Relaxed point defects in CsNdTe2 (R-3m)

Each is one defect in a periodic cell, named by the atoms that it adds and removes. Nearby atoms may have rearranged, and its site needn't be the most stable one. Unless it was free, the lattice is the bulk crystal's, which may come from another functional.

Nd in place of one Cs atom (Cs11Nd13Te24, charge +1, atomic moments summing to 0.4 μB), relaxed in r2SCAN:
48
Lattice="-9.3305 2.6935 -8.942 -2.3326 -9.4272 -8.942 -11.6631 1.3467 8.942" pbc="T T T"
Nd -11.65 -4.05 -13.575
Te -11.659 -6.731 -11.811
Te -7.093 -6.697 -11.718
Te -13.978 -2.762 -11.734
Te -9.354 -2.784 -11.704
Cs -9.385 -5.421 -8.95
Cs -18.501 -5.386 -8.939
Cs -13.966 -5.448 -8.944
Cs -4.728 -5.282 -8.937
Cs -11.753 -1.514 -8.938
Cs -6.935 -1.456 -8.937
Te -4.527 -8.166 -6.561
Te -21.133 -4.124 -6.573
Te -9.341 0.186 -6.582
Te -6.975 -4.033 -6.218
Te -14.076 -0.041 -6.181
Te -9.413 -8.098 -6.137
Te -16.264 -4.098 -6.131
Te -11.72 -4.109 -6.129
Nd -11.637 1.375 -4.624
Nd -6.996 1.361 -4.618
Nd -6.995 -6.742 -4.537
Nd -18.661 -2.685 -4.528
Nd -9.334 -2.704 -4.531
Nd -13.994 -2.661 -4.42
Nd -4.674 -2.712 -4.421
Nd -16.34 1.354 -4.398
Nd -11.683 -6.756 -4.326
Nd -16.338 -6.749 -4.328
Te -9.256 -5.344 -2.763
Te -11.616 -1.28 -2.809
Te -7.058 -1.295 -2.805
Te -13.918 2.707 -2.804
Te -16.352 -1.359 -2.725
Te -2.194 -1.271 -2.362
Te -18.791 2.776 -2.38
Te -13.987 -5.589 -2.342
Cs -7.003 -4.042 -0.003
Cs -11.572 -3.881 0.005
Cs -13.94 0.033 0.009
Cs -4.825 0.009 -0.001
Cs -9.365 0.054 0.002
Te -13.97 -2.607 2.762
Te -9.349 -2.632 2.793
Te -16.23 1.306 2.778
Te -11.669 1.341 2.877
Nd -11.675 -1.343 4.632
Nd -11.665 1.345 8.823
